Relaxed point defects in AlMoTc2 (Fm-3m)

Each is one defect in a periodic cell, named by the atoms that it adds and removes. Nearby atoms may have rearranged, and its site needn't be the most stable one. Unless it was free, the lattice is the bulk crystal's, which may come from another functional.

One interstitial H atom (Al8HMo8Tc16), relaxed in r2SCAN with the lattice free:
33
Lattice="-6.1589 0 6.1444 0.0054 6.1453 6.1498 -0.0054 6.1453 -6.1498" pbc="T T T"
Tc -1.535 4.619 -1.537
Tc -1.535 7.696 -1.537
H -4.623 6.157 -0.769
Al -3.078 3.082 -0.002
Mo -2.936 6.157 0.065
Tc -1.548 1.563 1.548
Tc -4.612 4.631 1.53
Tc -1.52 4.614 1.548
Tc -4.612 7.684 1.53
Tc -1.52 7.701 1.548
Tc -1.548 10.752 1.548
Al -3.073 0.012 3.068
Al -6.153 3.097 3.07
Mo -3.08 3.088 3.072
Mo -6.155 6.157 3.067
Al -3.078 6.157 3.084
Mo -0.004 6.157 3.061
Al -6.153 9.218 3.07
Mo -3.08 9.227 3.072
Tc -4.613 1.581 4.603
Tc -4.618 4.622 4.61
Tc -1.535 4.62 4.607
Tc -4.618 7.693 4.61
Tc -1.535 7.695 4.607
Tc -4.613 10.734 4.603
Mo -6.15 3.079 6.145
Al -3.073 3.088 6.148
Al -6.134 6.157 6.14
Mo -6.15 9.236 6.145
Mo -3.076 6.157 6.154
Al -0.097 6.157 6.195
Tc -4.618 4.62 7.683
Tc -4.618 7.695 7.683
